Relaxed structures from a DFT study of C on Se's site in free-standing monolayer GeSe (puckered)

They can include metastable forms and reference structures, such as a clean host or a free molecule. Learned potentials proposed many of the starting structures, and made any amorphous part.

A slab (CGe50Se49, charge +2), relaxed in rev-vdW-DF2:
100
Lattice="19.7983 0 0 0 21.4263 0 0 0 19" pbc="T T F"
Se 17.792 2.741 7.881
Ge 15.753 4.472 8.238
Se 13.866 2.597 8.311
Se 2.035 2.714 8.307
Se 13.809 6.947 8.347
Ge 4.054 0.125 8.418
Ge 15.832 0.224 8.426
Se 5.911 2.557 8.397
Se 9.893 2.571 8.395
Ge 7.9 4.317 8.442
Ge 0.032 4.42 8.434
Ge 3.979 4.417 8.358
Ge 11.824 4.361 8.414
Se 1.978 6.898 8.409
Se 5.984 6.938 8.423
Se 9.898 6.855 8.431
Se 17.82 6.895 8.369
Se 1.99 19.641 8.403
Se 5.965 19.722 8.427
Se 17.841 19.7 8.392
Ge 7.946 0.069 8.488
Ge 11.895 0.127 8.515
Ge 4.005 8.662 8.525
Ge 7.948 8.66 8.509
Ge 11.835 8.674 8.467
Ge 15.825 8.672 8.461
Ge 19.786 8.674 8.468
Se 5.939 11.105 8.532
Se 13.851 11.147 8.501
Se 2.006 11.159 8.512
Se 9.889 11.212 8.494
Se 17.814 11.17 8.472
Ge 15.831 12.915 8.548
Se 2.022 15.388 8.52
Se 17.809 15.374 8.515
Se 5.968 15.488 8.547
Se 13.865 15.463 8.542
Ge 0.015 17.095 8.508
Se 9.952 19.764 8.502
Ge 0.009 12.909 8.553
Ge 3.964 12.906 8.564
Ge 7.921 12.92 8.593
Ge 11.897 12.935 8.572
Se 9.932 15.46 8.575
Ge 15.859 17.143 8.555
Ge 3.99 17.162 8.58
Ge 11.888 17.232 8.584
Ge 7.953 17.261 8.572
Se 13.972 19.853 8.575
Ge 0.048 20.952 8.891
C 0.092 0.873 10.138
Ge 18.285 1.974 10.12
Ge 1.691 2.016 10.747
Ge 13.846 2.386 10.841
Se 15.753 4.763 10.773
Se 3.889 0.383 10.901
Se 16.231 0.802 10.92
Ge 5.873 2.179 10.923
Ge 9.886 2.247 10.935
Se 11.906 4.683 10.944
Se 3.978 4.803 10.896
Ge 9.885 6.442 10.941
Ge 17.716 6.396 10.855
Ge 5.979 6.496 10.943
Ge 13.829 6.534 10.864
Ge 2.204 6.659 10.907
Se 7.898 0.47 11.009
Se 11.932 0.548 11.019
Se 19.242 4.094 10.992
Se 7.915 4.684 10.962
Se 15.856 8.94 11.002
Se 11.859 9.001 11
Se 19.777 9.023 10.991
Ge 5.987 10.714 11.03
Ge 13.867 10.722 11.013
Ge 1.926 10.753 11.03
Ge 9.928 10.783 11.015
Ge 17.807 10.762 10.991
Ge 17.821 15.009 11.05
Se 0.007 17.543 11.028
Ge 2.028 19.298 11.031
Ge 17.85 19.304 11.019
Ge 5.951 19.433 10.968
Ge 9.92 19.429 11.031
Se 3.889 8.881 11.094
Se 7.954 9.008 11.052
Se 0.013 13.26 11.083
Se 4 13.295 11.084
Se 7.917 13.289 11.119
Se 11.891 13.3 11.104
Se 15.825 13.274 11.079
Ge 2 15.018 11.053
Ge 13.871 15.046 11.072
Ge 5.954 15.062 11.078
Ge 9.913 15.056 11.094
Se 3.963 17.605 11.093
Se 15.893 17.604 11.075
Se 7.94 17.672 11.077
Se 11.95 17.677 11.1
Ge 13.909 19.405 11.088

A slab (CGe50Se49, charge +1, net moment 1 μB), relaxed in r2SCAN+rVV10:
100
Lattice="18.8253 0 0 0 23.1651 0 0 0 19" pbc="T T F"
Ge 3.778 13.838 8.148
Ge 15.05 13.838 8.148
Ge 7.533 13.855 8.14
Ge 11.295 13.855 8.139
Ge 0.001 18.451 8.141
Ge 7.527 18.555 8.146
Ge 11.3 18.555 8.146
Ge 7.522 0.017 8.225
Ge 11.305 0.017 8.225
Ge 3.786 0.061 8.208
Ge 15.042 0.061 8.207
Ge 0.001 4.662 8.228
Ge 0.001 9.206 8.211
Ge 3.782 9.209 8.224
Ge 7.544 9.197 8.237
Ge 11.284 9.197 8.237
Ge 15.046 9.208 8.223
Ge 0.001 13.837 8.158
Ge 3.739 18.499 8.159
Ge 15.089 18.499 8.158
Se 1.89 2.955 8.347
Se 16.938 2.955 8.348
Ge 3.775 4.638 8.264
Ge 7.524 4.571 8.286
Ge 11.304 4.571 8.286
Ge 15.053 4.637 8.264
Se 1.89 12.113 8.292
Se 5.663 12.114 8.299
Se 9.414 12.133 8.299
Se 13.165 12.115 8.298
Se 16.937 12.113 8.291
Se 1.886 16.735 8.268
Se 16.942 16.735 8.268
Se 5.636 16.814 8.259
Se 9.414 16.82 8.252
Se 13.192 16.814 8.259
Se 5.628 21.436 8.259
Se 13.199 21.437 8.258
Se 1.844 21.466 8.306
Se 9.414 21.451 8.286
Se 16.984 21.467 8.305
Se 9.414 2.841 8.383
Se 5.623 2.853 8.373
Se 13.205 2.853 8.374
Se 1.893 7.483 8.366
Se 5.66 7.479 8.389
Se 9.414 7.456 8.396
Se 13.168 7.479 8.388
Se 16.935 7.483 8.366
Ge 0.001 22.909 8.849
C 0.001 1.03 10.134
Se 3.69 0.487 10.648
Se 15.138 0.485 10.648
Se 0.001 14.434 10.624
Se 3.78 14.45 10.609
Se 15.047 14.45 10.609
Se 7.534 14.493 10.594
Se 11.294 14.493 10.594
Se 0.001 19.044 10.614
Se 3.752 19.099 10.627
Se 7.518 19.131 10.607
Se 11.31 19.131 10.606
Se 15.076 19.099 10.626
Se 7.5 0.527 10.699
Se 11.327 0.527 10.699
Ge 1.595 2.094 10.729
Ge 17.233 2.094 10.731
Se 7.522 5.14 10.743
Se 11.306 5.14 10.743
Se 0.001 5.168 10.692
Se 3.762 5.171 10.721
Se 15.065 5.172 10.722
Se 0.001 9.829 10.664
Se 3.774 9.83 10.676
Se 7.542 9.832 10.685
Se 11.286 9.832 10.685
Se 15.054 9.83 10.676
Ge 1.887 16.162 10.731
Ge 5.645 16.204 10.718
Ge 9.414 16.231 10.707
Ge 13.183 16.205 10.717
Ge 16.94 16.162 10.73
Ge 5.632 20.869 10.72
Ge 9.414 20.857 10.74
Ge 13.196 20.869 10.719
Ge 5.563 2.238 10.833
Ge 9.414 2.244 10.843
Ge 13.265 2.237 10.834
Ge 1.881 6.903 10.836
Ge 16.947 6.903 10.836
Ge 1.887 11.557 10.758
Ge 5.657 11.561 10.767
Ge 9.414 11.571 10.769
Ge 13.171 11.56 10.767
Ge 16.941 11.557 10.758
Ge 1.871 20.78 10.808
Ge 16.956 20.78 10.807
Ge 5.645 6.893 10.859
Ge 9.414 6.866 10.861
Ge 13.182 6.893 10.859

A slab (CGe50Se49, charge +1, net moment 1 μB), relaxed in rev-vdW-DF2:
100
Lattice="19.7983 0 0 0 21.4263 0 0 0 19" pbc="T T F"
Se 17.784 2.741 7.929
Ge 0.084 21.423 7.951
Ge 19.735 4.44 8.144
Se 13.873 2.537 8.201
Ge 15.779 4.394 8.2
Se 17.78 6.933 8.218
Se 2.026 19.628 8.207
Se 5.963 19.666 8.243
Se 13.867 19.684 8.227
Ge 3.969 21.414 8.221
Ge 7.94 0.027 8.312
Ge 11.902 0.036 8.319
Se 9.922 2.552 8.261
Se 5.958 2.674 8.284
Ge 11.92 4.295 8.282
Se 5.85 6.742 8.254
Se 1.948 6.919 8.258
Se 9.901 6.882 8.287
Se 13.838 6.917 8.259
Ge 15.804 8.687 8.317
Ge 19.767 8.693 8.331
Se 5.939 11.147 8.334
Se 9.853 11.119 8.304
Se 1.988 11.151 8.3
Se 13.823 11.17 8.288
Se 17.806 11.178 8.29
Se 1.997 15.394 8.295
Se 5.945 15.421 8.341
Se 9.903 15.429 8.34
Se 13.856 15.426 8.341
Se 17.804 15.395 8.287
Ge 0.003 17.157 8.336
Se 9.897 19.699 8.274
Se 17.86 19.659 8.339
Ge 15.891 21.42 8.256
Ge 7.997 4.361 8.352
Ge 4.153 4.525 8.402
Ge 3.918 8.635 8.351
Ge 7.958 8.6 8.371
Ge 11.89 8.667 8.362
Ge 0.004 12.925 8.376
Ge 3.973 12.921 8.4
Ge 7.899 12.916 8.412
Ge 11.841 12.914 8.39
Ge 15.822 12.939 8.388
Ge 3.962 17.176 8.379
Ge 7.926 17.196 8.408
Ge 11.891 17.208 8.405
Ge 15.847 17.193 8.372
Se 1.604 2.386 8.566
C 0.411 1.11 9.658
Ge 18.433 2.09 10.288
Se 3.98 0.347 10.732
Se 15.929 0.389 10.731
Ge 13.992 2.124 10.722
Se 15.846 4.685 10.733
Se 19.693 4.689 10.69
Ge 17.761 6.479 10.724
Ge 1.963 19.342 10.735
Se 7.898 0.443 10.828
Se 11.911 0.403 10.837
Ge 5.909 2.189 10.789
Ge 9.931 2.175 10.777
Se 11.908 4.685 10.806
Ge 13.892 6.447 10.77
Ge 1.94 6.466 10.75
Ge 5.947 6.47 10.814
Ge 9.95 6.458 10.81
Ge 5.92 10.73 10.845
Ge 9.892 10.739 10.828
Ge 1.964 10.769 10.821
Ge 13.858 10.784 10.809
Ge 17.803 10.783 10.811
Ge 1.984 15.048 10.829
Ge 17.826 15.055 10.818
Se 0.016 17.512 10.842
Ge 17.832 19.304 10.84
Ge 5.941 19.359 10.788
Ge 9.928 19.351 10.814
Ge 13.934 19.44 10.766
Se 3.932 4.733 10.89
Se 7.945 4.709 10.88
Se 7.887 8.938 10.874
Se 3.933 8.969 10.879
Se 11.872 9.013 10.89
Se 15.825 9.015 10.85
Se 19.777 9.021 10.86
Se -0.002 13.284 10.895
Se 3.968 13.279 10.916
Se 7.918 13.3 10.932
Se 11.845 13.261 10.909
Se 15.817 13.288 10.911
Ge 13.839 15.035 10.86
Ge 5.946 15.05 10.869
Ge 9.89 15.071 10.865
Se 3.914 17.617 10.898
Se 7.918 17.582 10.912
Se 11.909 17.632 10.904
Se 15.866 17.587 10.898
Ge 1.718 1.698 11.071

A slab (CGe50Se49), relaxed in rev-vdW-DF2:
100
Lattice="19.7983 0 0 0 21.4263 0 0 0 19" pbc="T T F"
Se 5.92 2.525 8.193
Se 13.878 2.525 8.193
Se 1.995 2.605 8.21
Se 9.899 2.557 8.21
Se 17.805 2.601 8.208
Ge 0 4.338 8.196
Ge 3.939 4.324 8.206
Ge 15.861 4.321 8.207
Se 9.899 6.816 8.237
Se 1.989 6.876 8.192
Se 5.958 6.871 8.233
Se 13.841 6.869 8.234
Se 17.809 6.875 8.193
Se 1.99 11.142 8.236
Se 5.962 11.144 8.246
Se 13.836 11.143 8.246
Se 17.808 11.141 8.236
Se 1.988 15.389 8.24
Se 17.81 15.389 8.24
Se 5.917 15.463 8.247
Se 9.899 15.464 8.23
Se 13.881 15.463 8.247
Se 1.949 19.711 8.191
Se 5.932 19.729 8.182
Se 9.898 19.711 8.214
Se 13.866 19.73 8.182
Se 17.848 19.712 8.192
Ge 3.996 0.117 8.261
Ge 7.918 0.052 8.274
Ge 11.878 0.052 8.274
Ge 15.801 0.119 8.262
Ge 7.907 4.298 8.279
Ge 11.891 4.298 8.28
Ge 0 8.622 8.265
Ge 3.978 8.621 8.278
Ge 7.931 8.596 8.287
Ge 11.869 8.595 8.287
Ge 15.82 8.62 8.279
Se 9.899 11.171 8.254
Ge 0 12.884 8.297
Ge 3.976 12.891 8.299
Ge 7.931 12.913 8.294
Ge 11.868 12.913 8.294
Ge 15.822 12.891 8.299
Ge 0 17.124 8.269
Ge 3.951 17.162 8.294
Ge 7.922 17.231 8.297
Ge 11.876 17.232 8.297
Ge 15.847 17.162 8.294
Ge -0.001 21.133 8.664
C 0 0.859 10.114
Ge 1.621 1.949 10.645
Ge 18.179 1.951 10.645
Ge 5.865 2.15 10.714
Ge 9.898 2.182 10.731
Ge 13.931 2.151 10.715
Se 0 4.675 10.712
Se 3.954 4.693 10.719
Se 15.845 4.691 10.72
Ge 1.982 6.432 10.702
Ge 5.906 6.438 10.747
Ge 13.892 6.437 10.749
Ge 17.816 6.432 10.702
Ge 9.899 15.099 10.748
Ge 5.909 19.4 10.709
Ge 9.899 19.354 10.737
Ge 13.889 19.401 10.709
Se 3.907 0.36 10.752
Se 7.902 0.427 10.791
Se 11.895 0.427 10.791
Se 15.89 0.362 10.754
Se 7.901 4.666 10.791
Se 11.897 4.666 10.792
Ge 9.899 6.413 10.751
Se 0 8.987 10.786
Se 3.968 8.986 10.801
Se 7.939 8.989 10.804
Se 11.86 8.989 10.804
Se 15.83 8.986 10.802
Ge 1.982 10.737 10.751
Ge 5.95 10.736 10.761
Ge 9.899 10.748 10.772
Ge 13.849 10.736 10.762
Ge 17.817 10.737 10.751
Se 0 13.267 10.818
Se 3.976 13.276 10.817
Se 7.924 13.325 10.808
Se 11.875 13.325 10.808
Se 15.822 13.276 10.818
Ge 1.983 15.016 10.764
Ge 17.815 15.016 10.764
Ge 5.946 15.053 10.768
Ge 13.853 15.054 10.769
Se -0.001 17.536 10.782
Se 3.925 17.603 10.809
Se 7.898 17.61 10.804
Se 11.9 17.611 10.804
Se 15.873 17.604 10.809
Ge 1.976 19.32 10.765
Ge 17.822 19.32 10.766

A slab (CGe50Se49, charge -1, net moment 1 μB), relaxed in rev-vdW-DF2:
100
Lattice="19.7983 0 0 0 21.4263 0 0 0 19" pbc="T T F"
Se 1.968 19.681 8.149
Se 17.83 19.682 8.148
Ge 3.957 0.016 8.218
Ge 15.842 0.016 8.22
Se 5.928 2.533 8.185
Se 13.871 2.532 8.189
Se 1.989 2.576 8.192
Se 9.9 2.555 8.201
Se 17.808 2.575 8.194
Ge -0.001 4.289 8.19
Ge 3.929 4.292 8.23
Ge 15.869 4.292 8.233
Se 1.986 6.865 8.226
Se 17.812 6.865 8.227
Se 1.983 15.397 8.222
Se 9.899 15.413 8.238
Se 17.814 15.396 8.222
Ge 0 17.151 8.247
Se 5.952 19.67 8.151
Se 9.9 19.68 8.199
Se 13.847 19.671 8.151
Ge 7.919 0.01 8.252
Ge 11.88 0.011 8.253
Ge 7.901 4.294 8.282
Ge 11.899 4.293 8.284
Se 9.899 6.837 8.264
Se 5.949 6.868 8.256
Se 13.85 6.868 8.258
Ge 0 8.607 8.298
Ge 3.967 8.614 8.314
Ge 7.923 8.602 8.325
Ge 11.876 8.603 8.326
Ge 15.831 8.614 8.315
Se 1.984 11.14 8.255
Se 5.951 11.142 8.273
Se 13.847 11.142 8.274
Se 17.814 11.14 8.255
Se 9.899 11.17 8.287
Ge 0 12.891 8.315
Ge 3.971 12.894 8.325
Ge 7.926 12.922 8.341
Ge 11.872 12.922 8.342
Ge 15.827 12.894 8.326
Se 5.912 15.439 8.259
Se 13.886 15.438 8.26
Ge 3.934 17.193 8.299
Ge 7.909 17.187 8.31
Ge 11.889 17.187 8.31
Ge 15.864 17.193 8.298
Ge 0.001 21.42 8.338
C 0.001 0.71 10.141
Se 3.944 0.315 10.716
Se 15.855 0.312 10.718
Ge 1.562 1.836 10.657
Ge 18.236 1.836 10.658
Ge 5.864 2.11 10.695
Ge 13.936 2.108 10.698
Ge 9.9 2.153 10.713
Se 0 4.629 10.72
Se 3.948 4.662 10.747
Se 15.851 4.662 10.749
Ge 1.971 6.39 10.73
Ge 17.828 6.391 10.732
Ge 1.976 15.048 10.744
Ge 17.822 15.048 10.744
Se 0 17.561 10.748
Ge 9.899 19.312 10.725
Ge 1.922 19.393 10.674
Ge 5.878 19.386 10.684
Ge 13.92 19.386 10.684
Ge 17.877 19.394 10.674
Se 7.91 0.401 10.765
Se 11.888 0.4 10.766
Se 7.904 4.658 10.798
Se 11.895 4.658 10.799
Ge 5.898 6.412 10.765
Ge 9.899 6.404 10.771
Ge 13.901 6.412 10.767
Se 0 8.985 10.816
Se 3.96 8.983 10.833
Se 7.928 8.993 10.84
Se 11.869 8.993 10.841
Se 15.839 8.984 10.834
Ge 1.978 10.738 10.769
Ge 5.942 10.742 10.785
Ge 13.856 10.742 10.786
Ge 17.82 10.738 10.769
Ge 9.899 10.752 10.798
Se 0 13.287 10.828
Se 3.956 13.291 10.837
Se 15.842 13.29 10.838
Ge 5.935 15.064 10.775
Ge 9.899 15.099 10.758
Ge 13.863 15.064 10.776
Se 3.896 17.633 10.807
Se 7.905 17.58 10.811
Se 11.894 17.58 10.811
Se 15.902 17.633 10.806
Se 7.912 13.322 10.851
Se 11.885 13.322 10.852

A slab (CGe50Se49, charge -2), relaxed in rev-vdW-DF2:
100
Lattice="19.7983 0 0 0 21.4263 0 0 0 19" pbc="T T F"
Se 1.978 2.548 8.079
Se 17.82 2.548 8.08
Se 5.925 2.53 8.213
Se 13.874 2.529 8.214
Se 9.899 2.565 8.231
Ge 0 4.232 8.188
Se 5.968 19.649 8.179
Se 13.83 19.649 8.181
Se 1.992 19.661 8.154
Se 9.899 19.664 8.235
Se 17.806 19.66 8.156
Ge 3.884 4.253 8.267
Ge 7.886 4.291 8.326
Ge 11.913 4.291 8.326
Ge 15.914 4.253 8.267
Se 9.899 6.844 8.317
Se 1.983 6.851 8.277
Se 5.939 6.864 8.307
Se 13.859 6.864 8.308
Se 17.816 6.852 8.277
Se 1.979 11.146 8.307
Se 5.94 11.142 8.332
Se 13.859 11.143 8.333
Se 17.82 11.146 8.308
Se 9.899 11.171 8.348
Se 1.977 15.419 8.264
Se 5.912 15.427 8.298
Se 9.899 15.383 8.281
Se 13.886 15.427 8.299
Se 17.821 15.419 8.265
Ge 0 17.187 8.302
Ge 3.931 21.408 8.252
Ge 7.919 21.418 8.284
Ge 11.88 21.417 8.285
Ge 15.869 21.408 8.254
Ge 0 0.167 8.388
Ge 0 8.588 8.352
Ge 3.952 8.604 8.374
Ge 7.912 8.603 8.389
Ge 11.886 8.603 8.39
Ge 15.847 8.604 8.375
Ge 0 12.903 8.373
Ge 3.969 12.903 8.384
Ge 7.92 12.934 8.412
Ge 11.879 12.934 8.413
Ge 15.829 12.903 8.385
Ge 3.907 17.246 8.355
Ge 7.898 17.16 8.359
Ge 11.901 17.16 8.36
Ge 15.892 17.246 8.357
C 0.002 0.555 10.323
Ge 1.515 1.756 10.704
Ge 18.287 1.755 10.705
Ge 5.858 2.097 10.718
Ge 9.899 2.147 10.739
Ge 13.941 2.096 10.72
Ge 5.859 19.382 10.717
Ge 13.94 19.382 10.718
Ge 1.874 19.475 10.672
Ge 17.924 19.474 10.673
Se 3.963 0.292 10.759
Se 15.837 0.292 10.761
Se 7.917 0.399 10.794
Se 11.882 0.399 10.795
Se 0 4.576 10.764
Se 3.921 4.625 10.799
Se 15.876 4.626 10.799
Se 7.897 4.654 10.843
Se 11.901 4.654 10.844
Ge 1.942 6.339 10.783
Ge 17.857 6.34 10.783
Ge 5.865 6.382 10.811
Ge 9.899 6.398 10.816
Ge 13.933 6.383 10.812
Ge 1.973 10.735 10.819
Ge 5.934 10.742 10.84
Ge 13.864 10.742 10.84
Ge 17.825 10.735 10.819
Ge 1.975 15.076 10.782
Ge 5.927 15.083 10.81
Ge 9.899 15.1 10.803
Ge 13.871 15.083 10.81
Ge 17.824 15.076 10.782
Se 0.001 17.6 10.798
Ge 9.899 19.286 10.76
Se 0 8.98 10.869
Se 3.95 8.98 10.892
Se 7.921 8.99 10.903
Se 11.877 8.991 10.903
Se 15.848 8.98 10.893
Ge 9.899 10.754 10.851
Se 0 13.307 10.881
Se 3.943 13.305 10.893
Se 7.902 13.322 10.92
Se 11.896 13.322 10.921
Se 15.856 13.305 10.893
Se 7.908 17.561 10.858
Se 11.89 17.561 10.859
Se 3.882 17.659 10.855
Se 15.916 17.659 10.856
